Relaxed point defects in Ta3O6N (Cm)

Each is one defect in a periodic cell, named by the atoms that it adds and removes. Nearby atoms may have rearranged, and its site needn't be the most stable one. Unless it was free, the lattice is the bulk crystal's, which may come from another functional.

W in place of one Ta atom (N9O54Ta26W, charge -2, atomic moments summing to 2.6 μB), loosely relaxed in r2SCAN:
90
Lattice="0 11.564 0 -10.3618 5.782 0.0003 -5.9618 0 10.3267" pbc="T T T"
Ta -3.916 3.854 0
Ta -7.735 7.701 0.043
Ta -3.909 7.706 0
Ta -10.354 9.624 0.009
O -10.023 11.56 0.014
Ta -7.713 11.561 0.049
Ta -3.855 11.564 0.002
Ta -10.351 13.492 0.006
Ta -7.743 15.423 0.052
O -3.711 3.85 1.844
O -3.707 7.708 1.844
O -7.912 3.838 1.895
O -10.396 5.774 1.886
O -7.907 7.714 1.889
O -10.457 9.649 1.922
O -7.883 11.562 1.897
O -3.75 11.561 1.854
O -10.453 13.482 1.92
O -5.862 3.859 3.704
O -5.861 7.715 3.702
O -5.86 11.567 3.738
Ta -7.693 3.85 3.839
Ta -10.416 5.782 3.764
O -8.182 5.779 3.839
Ta -7.692 7.706 3.83
Ta -10.429 9.636 3.847
O -8.194 9.637 3.846
Ta -7.68 11.56 3.846
Ta -3.846 11.561 3.849
Ta -10.429 13.492 3.846
O -8.194 13.484 3.849
O -3.909 1.93 3.868
Ta -3.873 3.849 3.854
O -12.27 5.774 3.93
O -3.907 5.779 3.853
O -9.912 7.719 3.872
Ta -3.873 7.709 3.854
O -3.907 9.629 3.867
O -9.916 11.564 3.891
O -9.911 15.408 3.877
O -12.266 9.632 3.987
O -12.266 13.481 3.984
O -7.675 3.846 5.789
O -10.285 5.782 5.801
O -7.675 7.708 5.785
O -10.256 9.637 5.835
O -7.678 11.561 5.809
O -10.26 13.489 5.833
O -4.021 3.859 5.857
O -4.019 7.701 5.857
O -4.002 11.559 5.867
Ta -10.421 5.782 7.627
Ta -7.734 7.702 7.647
Ta -7.738 3.847 7.654
Ta -14.292 5.779 7.709
O -8.165 5.777 7.733
Ta -14.315 9.637 7.71
Ta -10.426 9.637 7.672
Ta -7.731 11.557 7.668
Ta -14.311 13.484 7.71
Ta -10.425 13.49 7.671
O -12.255 5.785 7.82
O -12.254 9.629 7.832
O -8.134 9.629 7.763
O -12.257 13.496 7.829
O -8.151 13.494 7.759
N -9.899 3.856 8.094
N -9.893 7.707 8.093
N -9.887 11.562 8.098
N -5.878 3.872 8.161
O -14.097 7.714 8.174
N -5.877 7.688 8.158
O -14.079 11.561 8.162
N -5.87 11.59 8.167
O -14.109 15.413 8.169
O -7.886 3.871 9.913
O -9.996 5.781 9.923
O -7.882 7.675 9.912
O -9.971 9.628 9.916
O -9.98 13.497 9.914
N -14.16 5.781 10.01
N -14.217 9.638 10.003
O -7.881 11.569 9.976
N -14.212 13.484 9.999
O -11.852 3.844 10.301
W -16.244 5.776 10.273
O -16.041 7.721 10.321
O -11.845 7.723 10.299
O -11.834 11.568 10.296
O -16.045 15.4 10.307

W in place of one Ta atom (N24O144Ta71W, charge +1), loosely relaxed in r2SCAN:
240
Lattice="5.9618 -7.7093 -10.3267 5.9618 7.7093 -10.3267 14.7617 0 10.3261" pbc="T T T"
O 11.798 0.001 -18.751
Ta 11.832 0.001 -16.812
O 14.062 0.001 -16.835
O 9.997 0.002 -16.673
O 14.602 -1.929 -14.884
O 14.602 1.928 -14.885
O 12.003 0 -14.841
Ta 7.968 -3.857 -12.955
Ta 11.848 -3.856 -12.997
Ta 14.54 -1.928 -13.02
Ta 7.968 0 -12.953
Ta 11.848 0 -12.996
Ta 14.54 1.927 -13.02
Ta 7.968 3.858 -12.955
Ta 11.848 3.856 -12.997
O 14.121 0 -12.935
O 10.018 -3.854 -12.821
O 10.017 0.001 -12.82
O 10.018 3.856 -12.821
N 12.39 -1.928 -12.56
N 22.76 0 -12.554
N 12.39 1.928 -12.56
O 8.185 -1.929 -12.49
N 16.399 -1.928 -12.478
O 18.554 0 -12.478
O 8.185 1.93 -12.489
N 16.399 1.929 -12.478
O 24.769 0 -10.754
N 8.058 -3.856 -10.659
O 12.308 -3.856 -10.741
O 14.405 -1.929 -10.749
N 8.055 0.001 -10.655
O 12.307 0 -10.74
O 14.405 1.928 -10.749
N 8.058 3.857 -10.658
O 12.308 3.855 -10.741
N 18.422 -1.928 -10.648
N 18.422 1.928 -10.648
O 10.449 -5.783 -10.363
O 10.449 -1.929 -10.36
O 20.817 -0.001 -10.357
O 10.449 1.928 -10.36
O 10.449 5.782 -10.362
Ta 5.96 -7.708 -10.326
O 6.31 -5.782 -10.313
Ta 8.601 -5.782 -10.292
O 6.309 -1.926 -10.305
Ta 8.601 -1.928 -10.291
Ta 12.417 -1.927 -10.32
Ta 16.323 -1.926 -10.325
Ta 5.961 0.002 -10.327
O 16.675 0 -10.304
Ta 18.965 0 -10.289
Ta 22.779 0.001 -10.318
O 6.309 1.928 -10.304
Ta 8.601 1.929 -10.291
Ta 12.417 1.928 -10.32
Ta 16.323 1.929 -10.325
O 6.31 5.784 -10.313
Ta 8.601 5.783 -10.292
O 8.417 -5.787 -8.455
O 12.616 -5.782 -8.486
O 8.416 -1.925 -8.453
O 12.616 -1.927 -8.486
O 22.98 0.003 -8.477
O 8.416 1.925 -8.453
O 12.616 1.928 -8.486
O 8.417 5.787 -8.455
O 12.616 5.783 -8.486
O 5.834 -3.856 -8.421
O 18.794 -3.856 -8.447
O 16.208 -1.929 -8.417
O 5.802 0.001 -8.415
O 18.792 -0.001 -8.448
O 16.207 1.929 -8.417
O 5.832 3.858 -8.421
O 18.793 3.856 -8.447
O 10.447 -5.781 -6.633
O 20.826 -3.902 -6.628
O 10.447 -1.922 -6.631
O 20.822 0.002 -6.629
O 10.446 1.922 -6.631
O 20.824 3.903 -6.629
O 10.447 5.781 -6.633
O 6.379 -5.78 -6.465
Ta 8.623 -5.781 -6.501
Ta 12.433 -5.782 -6.472
Ta 16.235 -5.783 -6.484
O 8.099 -3.851 -6.51
O 12.415 -3.855 -6.482
O 16.764 -3.858 -6.457
Ta 18.989 -3.86 -6.501
Ta 5.868 -3.849 -6.486
O 6.376 -1.921 -6.466
Ta 8.622 -1.925 -6.502
Ta 12.435 -1.927 -6.473
Ta 16.234 -1.927 -6.484
O 18.484 -1.931 -6.503
O 22.781 -1.939 -6.479
Ta 5.857 0 -6.488
O 8.078 0.001 -6.509
O 12.417 0 -6.482
O 16.762 0 -6.459
Ta 18.989 0 -6.5
Ta 22.797 0.014 -6.472
O 6.376 1.921 -6.466
Ta 8.622 1.925 -6.502
Ta 12.435 1.927 -6.473
Ta 16.234 1.928 -6.484
O 18.483 1.931 -6.503
O 22.781 1.951 -6.479
Ta 5.868 3.85 -6.486
O 8.098 3.852 -6.51
O 12.415 3.855 -6.482
O 16.762 3.858 -6.457
Ta 18.989 3.859 -6.501
O 6.378 5.779 -6.465
Ta 8.622 5.781 -6.501
Ta 12.433 5.782 -6.472
Ta 16.235 5.783 -6.484
O 3.991 0.001 -6.364
O 14.41 -5.787 -6.345
O 4.033 -3.812 -6.346
O 14.409 -1.928 -6.344
O 14.408 1.929 -6.343
O 4.031 3.813 -6.346
O 14.409 5.788 -6.345
O 19.014 -3.854 -4.556
O 8.638 -1.925 -4.558
O 19.012 0 -4.552
O 8.638 1.924 -4.558
O 19.013 3.854 -4.555
O 12.29 -5.782 -4.472
O 16.417 -5.785 -4.509
O 6.041 -3.854 -4.515
O 22.65 -3.894 -4.485
O 12.289 -1.928 -4.471
O 16.415 -1.923 -4.507
O 6.005 0 -4.522
O 22.648 0.002 -4.48
O 12.289 1.927 -4.471
O 16.415 1.924 -4.507
O 6.04 3.855 -4.515
O 22.65 3.898 -4.484
O 12.29 5.782 -4.472
O 16.417 5.787 -4.509
Ta 16.252 -5.782 -2.668
Ta 18.943 -3.854 -2.692
Ta 8.577 -1.928 -2.694
Ta 16.251 -1.926 -2.666
Ta 5.882 0 -2.669
Ta 18.94 0 -2.69
Ta 8.577 1.926 -2.694
Ta 16.251 1.926 -2.666
Ta 18.943 3.853 -2.692
Ta 16.252 5.782 -2.668
Ta 12.368 -5.782 -2.626
O 18.527 -5.782 -2.608
O 8.159 -3.853 -2.609
Ta 12.369 -1.928 -2.626
O 18.524 -1.926 -2.601
Ta 2.003 0 -2.628
O 8.152 0 -2.616
Ta 12.369 1.928 -2.626
O 18.524 1.927 -2.601
O 8.159 3.854 -2.609
Ta 12.368 5.782 -2.626
O 18.527 5.783 -2.608
O 14.425 -5.781 -2.49
O 14.424 -1.926 -2.487
O 4.051 0.001 -2.496
O 14.424 1.927 -2.487
O 14.425 5.783 -2.49
O 12.592 -3.854 -2.151
N 16.793 -3.853 -2.225
N 20.801 -3.852 -2.154
O 2.225 -1.922 -2.165
N 6.427 -1.925 -2.235
N 10.436 -1.921 -2.15
O 12.595 0 -2.151
N 16.792 0.001 -2.207
O 2.225 1.924 -2.166
N 6.427 1.926 -2.235
N 10.436 1.923 -2.15
O 12.592 3.855 -2.151
N 16.793 3.854 -2.224
N 20.801 3.854 -2.154
N 20.796 0.001 -2.147
O 16.716 -5.78 -0.402
O 18.803 -3.857 -0.421
O 8.444 -1.923 -0.423
O 16.715 -1.923 -0.398
N 2.096 0.001 -0.353
O 6.342 0 -0.416
O 18.799 0 -0.403
O 8.444 1.922 -0.423
O 16.715 1.923 -0.397
O 18.802 3.856 -0.42
O 16.716 5.78 -0.401
N 12.462 -1.926 -0.321
N 12.462 1.926 -0.321
O 10.714 -3.853 0.024
Ta 13.002 -3.854 0.037
O 14.854 -3.855 -0.031
Ta 16.816 -3.851 0.008
Ta 20.72 -3.853 0
Ta 6.455 -1.927 0.007
Ta 10.362 -1.926 0.003
O 10.724 0 0.033
Ta 13.006 0 0.032
O 14.859 0 -0.036
Ta 16.818 0.001 0.019
Ta 6.455 1.928 0.007
Ta 10.362 1.928 0.002
O 10.714 3.854 0.024
Ta 13.003 3.854 0.037
O 14.855 3.855 -0.031
Ta 16.816 3.852 0.008
Ta 20.72 3.857 0
O 17.013 -3.813 1.852
O 10.248 -1.923 1.91
O 12.876 0 1.885
O 16.98 0.002 1.891
O 10.248 1.925 1.91
O 17.011 3.818 1.854
O 14.905 0.002 3.724
O 12.523 -1.92 3.824
O 16.824 -1.848 3.848
O 6.451 0 3.845
Ta 13.033 0 3.827
O 12.523 1.921 3.824
O 16.825 1.852 3.848
Ta 16.834 -3.859 3.853
O 10.831 0 3.869
W 16.83 0.009 3.864
Ta 16.834 3.886 3.853
O 13.08 0 5.766
O 16.709 0.002 5.807
Ta 12.98 0 7.632
N 14.844 0.001 8.158

C in place of one N atom (CN8O54Ta27, charge +1), loosely relaxed in r2SCAN:
90
Lattice="0 11.564 0 -10.3618 5.782 0.0003 -5.9618 0 10.3267" pbc="T T T"
Ta -0.084 3.859 0.01
Ta -3.998 7.722 -0.001
Ta -0.084 7.713 0.011
O -10.004 11.566 0.014
O -10.174 7.728 0.148
Ta -7.811 11.565 0.09
O -10.175 15.404 0.149
Ta -0.212 11.568 0.291
O -3.749 3.837 1.814
O -7.945 4.016 1.813
O -7.944 7.549 1.812
O -3.748 7.73 1.814
O -3.624 11.563 1.795
O -10.467 9.711 1.928
O -7.919 11.563 1.915
O -10.467 13.419 1.93
O -10.609 5.783 2.111
O -5.865 11.572 3.619
O -5.874 3.856 3.654
O -5.874 7.722 3.654
O -3.867 1.929 3.784
Ta -7.699 3.863 3.774
Ta -3.887 3.859 3.84
O -3.89 5.783 3.755
Ta -7.699 7.697 3.774
Ta -3.887 7.706 3.84
Ta -10.445 9.649 3.845
O -8.179 9.631 3.8
O -3.868 9.637 3.786
Ta -3.883 11.565 3.781
Ta -10.445 13.487 3.846
O -8.179 13.497 3.8
O -8.223 5.782 3.855
O -9.938 7.714 3.9
O -9.88 11.566 3.944
Ta -7.674 11.562 3.904
O -9.939 15.419 3.903
Ta -10.46 5.786 4.041
O -12.271 9.646 4.004
O -12.272 13.472 4.004
O -12.29 5.778 4.205
O -7.649 3.854 5.746
O -7.65 7.71 5.746
O -4.059 3.901 5.831
O -4.06 7.664 5.831
O -10.19 9.64 5.818
O -4.214 11.566 5.76
O -10.191 13.491 5.818
O -10.115 5.788 5.913
O -7.477 11.563 5.873
Ta -14.076 5.781 7.523
Ta -7.702 3.839 7.599
Ta -7.702 7.72 7.6
Ta -10.393 9.656 7.642
Ta -10.393 13.473 7.643
Ta -10.305 5.783 7.748
Ta -14.297 9.659 7.674
Ta -14.298 13.468 7.674
O -12.172 5.777 7.755
O -8.111 5.781 7.761
O -12.219 9.706 7.794
O -8.027 9.662 7.777
Ta -7.565 11.562 7.768
O -12.218 13.422 7.794
O -8.029 13.465 7.774
O -14 7.739 8.036
O -14.002 15.388 8.036
N -9.847 3.832 8.08
N -9.847 7.735 8.081
N -9.75 11.564 8.067
N -5.865 3.854 8.187
N -5.866 7.718 8.188
O -14.089 11.564 8.2
N -5.524 11.564 8.519
C -14.715 5.782 9.6
O -7.929 3.867 9.925
O -10.001 5.783 9.898
O -7.929 7.684 9.925
O -10.054 9.642 9.895
O -7.931 11.567 9.889
O -10.051 13.488 9.895
N -14.25 9.607 10.011
N -14.251 13.522 10.012
O -11.928 3.938 10.22
O -11.928 7.625 10.219
Ta -9.959 3.844 10.326
Ta -13.809 7.706 10.282
O -11.893 11.569 10.302
Ta -9.976 11.565 10.31
Ta -13.808 15.423 10.282

C in place of one N atom (CN8O54Ta27, charge +3), loosely relaxed in r2SCAN:
90
Lattice="0 11.564 0 -10.3618 5.782 0.0003 -5.9618 0 10.3267" pbc="T T T"
Ta -3.89 3.854 0.034
Ta -3.89 7.711 0.034
Ta -10.369 9.643 0.019
O -10.022 11.565 0.002
O -5.84 11.566 0.022
Ta -10.368 13.493 0.02
Ta -10.401 5.786 0.072
Ta -7.704 7.776 0.092
Ta -7.703 15.35 0.092
O -3.528 11.564 1.731
O -7.936 11.565 1.829
O -3.697 3.75 1.86
O -7.927 3.866 1.889
O -10.54 5.781 1.898
O -7.922 7.696 1.889
O -3.699 7.815 1.86
O -10.451 9.575 1.899
O -10.452 13.552 1.899
O -5.825 11.567 3.636
Ta -3.829 11.563 3.563
O -5.852 3.829 3.67
O -5.852 7.746 3.673
Ta -7.666 11.56 3.727
Ta -7.676 3.848 3.849
O -8.202 5.78 3.811
O -3.885 5.781 3.846
Ta -7.677 7.708 3.85
Ta -10.44 9.639 3.844
O -8.191 9.634 3.796
O -9.942 11.564 3.829
Ta -10.44 13.494 3.845
O -8.191 13.491 3.796
Ta -3.877 3.843 3.869
Ta -10.438 5.785 3.887
O -9.919 7.7 3.877
Ta -3.879 7.719 3.87
O -9.92 15.429 3.878
O -3.892 1.85 4.042
O -12.267 9.605 3.972
O -3.891 9.712 4.043
O -12.268 13.508 3.97
O -12.275 5.778 4.075
O -7.805 11.565 5.669
O -7.646 3.867 5.781
O -10.187 5.783 5.819
O -7.647 7.694 5.781
O -10.247 9.623 5.825
O -10.25 13.504 5.825
O -4.044 3.896 5.853
O -4.041 7.668 5.854
O -5.215 11.56 6.713
Ta -8.028 11.56 7.472
Ta -7.694 3.84 7.638
Ta -10.263 5.782 7.65
Ta -7.694 7.715 7.638
Ta -10.474 9.557 7.652
O -8.089 9.647 7.714
Ta -14.319 9.652 7.684
Ta -14.319 13.471 7.685
O -8.092 13.478 7.716
Ta -10.473 13.57 7.654
O -12.129 5.781 7.785
O -8.111 5.779 7.751
O -12.276 9.577 7.84
C -5.857 11.567 7.813
O -12.275 13.554 7.844
Ta -14.005 5.779 8.01
N -9.845 3.861 8.091
O -14.065 7.713 8.141
N -9.845 7.703 8.091
N -9.986 11.563 8.066
O -14.064 15.413 8.144
N -5.857 3.847 8.184
N -5.857 7.724 8.183
O -14.042 11.563 8.177
O -7.834 11.56 9.773
O -7.87 3.834 9.909
O -7.87 7.716 9.909
O -9.965 9.637 9.858
O -9.965 13.491 9.858
N -14.177 5.781 10.001
O -9.951 5.782 9.955
N -14.213 9.645 10.014
N -14.214 13.482 10.014
Ta -9.879 11.565 10.188
O -11.817 3.833 10.297
O -15.949 7.679 10.252
O -11.817 7.733 10.293
Ta -13.668 11.563 10.325
O -15.951 15.451 10.251

C in place of one N atom (CN8O54Ta27, atomic moments summing to 0.6 μB), loosely relaxed in r2SCAN:
90
Lattice="0 11.564 0 -10.3618 5.782 0.0003 -5.9618 0 10.3267" pbc="T T T"
Ta -3.929 3.852 0.002
O -10.07 7.726 0.037
Ta -3.93 7.716 0.001
Ta -7.74 7.764 0.024
O -10.025 11.566 0.023
Ta -7.746 11.564 0.045
O -10.07 15.407 0.037
Ta -7.739 15.366 0.023
Ta -0.049 0.007 0.082
O -3.702 3.854 1.829
O -3.702 7.713 1.829
O -3.693 11.565 1.828
O -7.909 3.838 1.869
O -10.488 5.783 1.949
O -7.909 7.726 1.869
O -10.484 9.654 1.909
O -7.898 11.564 1.884
O -10.485 13.477 1.909
O -5.868 3.859 3.688
O -5.868 7.718 3.688
O -5.867 11.571 3.686
O -3.901 1.928 3.811
Ta -7.693 3.851 3.813
Ta -3.882 3.856 3.845
O -8.204 5.781 3.807
O -3.907 5.782 3.802
Ta -7.693 7.708 3.814
Ta -3.882 7.708 3.844
Ta -10.447 9.643 3.84
O -8.206 9.638 3.825
O -3.901 9.637 3.812
Ta -7.693 11.561 3.849
Ta -3.887 11.564 3.838
Ta -10.447 13.493 3.84
O -8.206 13.488 3.824
Ta -10.445 5.786 3.901
O -9.931 7.711 3.873
O -9.921 11.566 3.882
O -9.931 15.421 3.873
O -12.273 5.776 4.019
O -12.275 9.634 3.987
O -12.275 13.483 3.988
O -7.681 3.855 5.762
O -4.04 3.867 5.84
O -10.222 5.784 5.834
O -7.68 7.706 5.763
O -4.04 7.698 5.839
O -10.264 9.638 5.814
O -7.635 11.564 5.793
O -4.054 11.566 5.833
O -10.264 13.495 5.814
Ta -7.743 3.848 7.623
Ta -7.743 7.709 7.624
Ta -14.267 5.781 7.674
Ta -10.411 5.783 7.68
O -8.16 5.781 7.726
Ta -14.322 9.644 7.688
Ta -10.432 9.645 7.653
O -8.147 9.639 7.728
Ta -7.703 11.561 7.667
Ta -14.323 13.483 7.686
Ta -10.432 13.486 7.653
O -8.147 13.486 7.73
O -12.247 5.781 7.778
O -12.261 9.65 7.829
O -12.261 13.477 7.829
N -9.896 3.85 8.086
O -14.085 7.723 8.143
N -9.896 7.716 8.086
N -9.875 11.565 8.082
O -14.087 15.405 8.141
N -5.891 3.861 8.164
N -5.891 7.712 8.164
O -14.097 11.564 8.159
N -5.834 11.569 8.221
O -7.9 3.864 9.895
O -10.008 5.782 9.9
O -7.9 7.688 9.894
O -9.99 9.639 9.906
O -7.903 11.556 9.895
O -9.99 13.49 9.907
C -14.231 5.783 10.012
N -14.258 9.659 9.983
N -14.258 13.47 9.983
O -11.846 3.835 10.289
Ta -5.996 3.863 10.323
O -11.846 7.729 10.289
Ta -5.997 7.712 10.323
O -11.852 11.563 10.284
Ta -9.894 11.566 10.324

C in place of one N atom (CN8O54Ta27, charge +2, atomic moments summing to 0.6 μB), loosely relaxed in r2SCAN:
90
Lattice="0 11.564 0 -10.3618 5.782 0.0003 -5.9618 0 10.3267" pbc="T T T"
Ta -3.901 3.864 0.022
Ta -0.004 3.856 0.002
Ta -3.901 7.704 0.023
Ta -0.004 7.717 0.003
Ta -7.729 11.563 0.022
Ta -7.705 7.774 0.095
Ta -7.705 15.352 0.095
O -3.607 11.564 1.727
O -10.449 5.782 1.82
O -7.901 3.839 1.901
O -3.705 3.759 1.856
O -7.9 7.722 1.901
O -3.705 7.806 1.857
O -10.461 9.604 1.888
O -7.917 11.564 1.859
O -10.461 13.526 1.888
Ta -3.831 11.563 3.562
O -5.845 3.823 3.69
O -5.846 7.751 3.692
O -5.825 11.567 3.68
Ta -10.424 5.784 3.752
O -8.177 5.78 3.794
O -9.907 7.706 3.839
Ta -10.434 9.637 3.828
O -8.19 9.637 3.816
O -9.932 11.565 3.838
Ta -7.665 11.56 3.772
Ta -10.435 13.496 3.829
O -8.189 13.487 3.817
O -9.908 15.424 3.84
Ta -7.672 3.847 3.858
Ta -3.87 3.841 3.866
O -3.884 5.781 3.854
Ta -7.673 7.709 3.858
Ta -3.871 7.722 3.866
O -3.878 1.853 4.038
O -12.256 5.777 3.986
O -12.264 9.608 3.954
O -3.877 9.71 4.039
O -12.264 13.506 3.954
O -10.161 5.784 5.74
O -7.779 11.563 5.715
O -7.655 3.866 5.787
O -7.657 7.695 5.786
O -10.272 9.607 5.803
O -10.271 13.522 5.804
O -4.02 3.886 5.858
O -4.02 7.676 5.858
O -5.203 11.565 6.793
Ta -7.928 11.56 7.534
Ta -7.705 3.838 7.647
O -12.157 5.779 7.634
Ta -10.283 5.783 7.553
Ta -7.705 7.719 7.647
Ta -10.452 9.566 7.635
Ta -10.452 13.562 7.636
O -8.122 5.78 7.733
Ta -14.302 9.647 7.692
O -8.176 9.627 7.703
Ta -14.302 13.477 7.692
O -8.175 13.497 7.704
O -12.262 9.619 7.843
O -12.262 13.509 7.843
Ta -14.019 5.779 8.004
C -5.859 11.569 7.958
N -9.877 3.878 8.084
N -9.878 7.686 8.083
N -9.955 11.564 8.064
N -5.859 3.831 8.172
O -14.019 7.726 8.184
N -5.859 7.743 8.171
O -14.069 11.563 8.178
O -14.019 15.401 8.184
O -7.876 11.557 9.831
O -7.875 3.83 9.894
O -7.875 7.72 9.894
O -9.976 9.63 9.86
O -9.975 13.498 9.86
N -14.119 5.781 10.013
O -9.957 5.782 9.965
N -14.22 9.651 10.018
N -14.221 13.476 10.017
Ta -9.907 11.566 10.16
Ta -5.985 11.569 10.232
O -11.819 3.825 10.298
O -15.931 7.693 10.275
O -11.819 7.739 10.297
O -15.987 11.566 10.321
O -11.831 11.567 10.323
O -15.932 15.438 10.274

C in place of one N atom (CN23O144Ta72, charge -1), loosely relaxed in r2SCAN:
240
Lattice="5.9618 -7.7093 -10.3267 5.9618 7.7093 -10.3267 14.7617 0 10.3261" pbc="T T T"
O 11.823 0.001 -18.76
Ta 11.835 0.001 -16.887
O 14.08 0 -16.836
O 10.004 0 -16.688
O 14.619 -1.93 -14.884
O 12.012 0 -14.86
O 14.619 1.93 -14.884
Ta 11.86 -3.854 -12.999
Ta 14.544 -1.926 -13.023
Ta 7.976 0 -12.956
Ta 11.856 0 -13.033
Ta 14.544 1.926 -13.023
Ta 11.86 3.854 -12.999
Ta 7.976 -3.862 -12.949
O 14.128 0 -12.94
Ta 7.976 3.862 -12.949
O 10.033 -3.839 -12.823
O 10.026 0 -12.829
O 10.033 3.84 -12.823
N 12.398 -1.926 -12.567
N 12.398 1.927 -12.567
O 8.193 -1.928 -12.483
N 16.4 -1.927 -12.476
O 18.55 0 -12.483
N 22.689 0 -12.54
O 8.193 1.928 -12.483
N 16.4 1.928 -12.476
O 14.405 -1.926 -10.75
O 14.405 1.926 -10.75
N 8.063 -3.852 -10.653
O 12.319 -3.85 -10.741
N 8.063 0 -10.656
O 12.314 0 -10.744
O 24.735 -0.001 -10.722
N 8.063 3.852 -10.653
O 12.319 3.851 -10.741
N 18.417 -1.928 -10.65
N 18.417 1.928 -10.65
O 10.463 -5.77 -10.351
O 10.452 -1.927 -10.364
O 10.452 1.927 -10.364
O 10.462 5.77 -10.351
O 6.332 -5.78 -10.296
Ta 8.608 -5.79 -10.291
Ta 5.97 -3.864 -10.328
O 6.314 -1.929 -10.316
Ta 8.6 -1.928 -10.295
Ta 12.416 -1.923 -10.326
Ta 16.321 -1.928 -10.326
Ta 5.967 0.001 -10.331
O 16.664 0 -10.307
Ta 18.952 0 -10.285
O 20.793 0 -10.346
Ta 22.767 0 -10.323
O 6.314 1.93 -10.316
Ta 8.6 1.929 -10.295
Ta 12.416 1.923 -10.326
Ta 16.321 1.93 -10.326
Ta 5.97 3.867 -10.328
O 6.332 5.781 -10.297
Ta 8.608 5.79 -10.291
O 12.626 -5.779 -8.485
O 8.428 -1.927 -8.454
O 12.618 -1.923 -8.489
O 22.948 0 -8.483
O 8.428 1.927 -8.454
O 12.618 1.924 -8.489
O 12.626 5.779 -8.485
O 8.436 -5.77 -8.449
O 5.838 -3.843 -8.422
O 18.783 -3.849 -8.45
O 16.2 -1.927 -8.419
O 5.867 0 -8.429
O 18.769 0 -8.445
O 16.2 1.928 -8.419
O 5.839 3.843 -8.422
O 18.783 3.849 -8.45
O 8.436 5.771 -8.449
O 10.455 -5.783 -6.632
O 20.813 -3.857 -6.629
O 10.455 -1.929 -6.635
O 20.81 0 -6.628
O 10.455 1.929 -6.635
O 20.813 3.857 -6.629
O 10.455 5.783 -6.632
O 6.4 -5.775 -6.466
Ta 8.625 -5.784 -6.506
Ta 12.435 -5.782 -6.475
Ta 16.233 -5.783 -6.484
Ta 5.875 -3.856 -6.49
O 8.115 -3.853 -6.505
O 12.419 -3.854 -6.481
O 16.752 -3.854 -6.46
Ta 18.988 -3.856 -6.497
O 6.401 -1.927 -6.463
Ta 8.628 -1.929 -6.504
Ta 12.437 -1.927 -6.476
Ta 16.235 -1.927 -6.484
O 18.471 -1.928 -6.502
O 22.772 -1.929 -6.479
Ta 5.881 0.001 -6.49
O 8.122 0 -6.508
O 12.418 0 -6.48
O 16.75 0 -6.459
Ta 18.989 0 -6.498
Ta 22.806 0 -6.477
O 6.401 1.928 -6.464
Ta 8.628 1.929 -6.505
Ta 12.437 1.928 -6.476
Ta 16.235 1.928 -6.484
O 18.471 1.928 -6.502
O 22.772 1.929 -6.479
Ta 5.875 3.858 -6.49
O 8.115 3.853 -6.505
O 12.419 3.854 -6.481
O 16.752 3.854 -6.46
Ta 18.988 3.856 -6.497
O 6.4 5.776 -6.466
Ta 8.625 5.783 -6.505
Ta 12.435 5.782 -6.475
Ta 16.233 5.783 -6.484
O 4.058 0 -6.384
O 14.405 -5.78 -6.346
O 4.047 -3.858 -6.342
O 14.407 -1.927 -6.344
O 14.407 1.928 -6.344
O 4.047 3.859 -6.342
O 14.405 5.781 -6.346
O 19.006 -3.859 -4.553
O 8.657 -1.926 -4.557
O 19.002 0 -4.552
O 8.657 1.926 -4.557
O 19.006 3.858 -4.553
O 12.288 -5.782 -4.473
O 16.397 -5.782 -4.511
O 22.656 -3.864 -4.471
O 6.058 -3.846 -4.514
O 12.291 -1.927 -4.473
O 16.411 -1.928 -4.51
O 6.054 0.001 -4.519
O 22.65 0 -4.474
O 12.291 1.927 -4.473
O 16.411 1.928 -4.51
O 6.058 3.846 -4.514
O 22.656 3.864 -4.471
O 12.288 5.782 -4.473
O 16.397 5.782 -4.511
Ta 16.241 -5.781 -2.667
Ta 18.941 -3.864 -2.688
Ta 8.589 -1.931 -2.694
Ta 16.255 -1.927 -2.666
Ta 5.92 0 -2.671
Ta 18.944 -0.001 -2.689
Ta 8.589 1.931 -2.694
Ta 16.255 1.927 -2.666
Ta 18.941 3.862 -2.688
Ta 16.242 5.781 -2.666
Ta 12.369 -5.782 -2.626
O 18.481 -5.776 -2.603
O 8.173 -3.856 -2.609
Ta 12.374 -1.927 -2.626
O 18.526 -1.931 -2.605
Ta 2.036 0 -2.627
O 8.186 0 -2.605
Ta 12.374 1.927 -2.626
O 18.526 1.931 -2.605
O 8.173 3.857 -2.609
Ta 12.369 5.782 -2.626
O 18.482 5.776 -2.603
O 14.411 -5.768 -2.486
O 14.425 -1.926 -2.491
O 14.425 1.926 -2.491
O 14.411 5.768 -2.486
O 4.118 0.001 -2.44
O 12.588 -3.853 -2.153
N 20.801 -3.865 -2.157
N 16.785 -3.849 -2.226
N 6.447 -1.93 -2.229
N 10.445 -1.928 -2.15
O 12.592 0 -2.154
N 16.795 0 -2.231
N 20.803 0 -2.158
N 6.448 1.931 -2.229
N 10.445 1.929 -2.15
N 16.785 3.849 -2.226
O 12.588 3.853 -2.154
N 20.801 3.865 -2.157
O 2.27 -1.937 -2.147
O 2.271 1.937 -2.147
O 16.695 -5.778 -0.406
O 18.808 -3.863 -0.424
O 8.451 -1.932 -0.423
O 16.713 -1.927 -0.408
O 6.368 0 -0.403
O 18.809 0 -0.424
O 8.451 1.932 -0.423
O 16.713 1.927 -0.408
O 18.808 3.862 -0.424
O 16.695 5.778 -0.406
N 12.463 -1.928 -0.322
N 2.144 0 -0.311
N 12.463 1.928 -0.322
O 10.71 -3.854 0.02
Ta 13.002 -3.855 0.039
Ta 16.82 -3.855 0.008
O 14.85 -3.848 -0.027
Ta 6.458 -1.929 0.005
Ta 10.364 -1.926 0.003
O 10.712 0 0.022
Ta 13.005 0 0.043
O 14.853 0 -0.034
Ta 16.821 0 0.013
Ta 6.458 1.93 0.005
Ta 10.364 1.928 0.003
O 14.85 3.847 -0.027
O 10.71 3.855 0.02
Ta 13.002 3.855 0.039
Ta 16.82 3.856 0.008
O 17.021 -3.861 1.842
O 17.02 0 1.839
O 17.021 3.861 1.842
O 10.238 -1.932 1.906
O 12.827 0 1.877
O 10.238 1.932 1.906
O 14.854 0 3.723
O 12.506 -1.93 3.815
O 16.813 -1.929 3.827
O 6.457 0 3.845
Ta 13.026 0 3.84
O 12.506 1.93 3.815
O 16.813 1.929 3.826
Ta 16.839 -3.854 3.857
O 10.78 0 3.854
Ta 16.842 0 3.869
Ta 16.839 3.853 3.857
O 12.971 0 5.756
O 16.795 0 5.833
Ta 12.951 -0.001 7.635
C 14.847 0.002 8.129
Ta 14.76 0.002 10.205
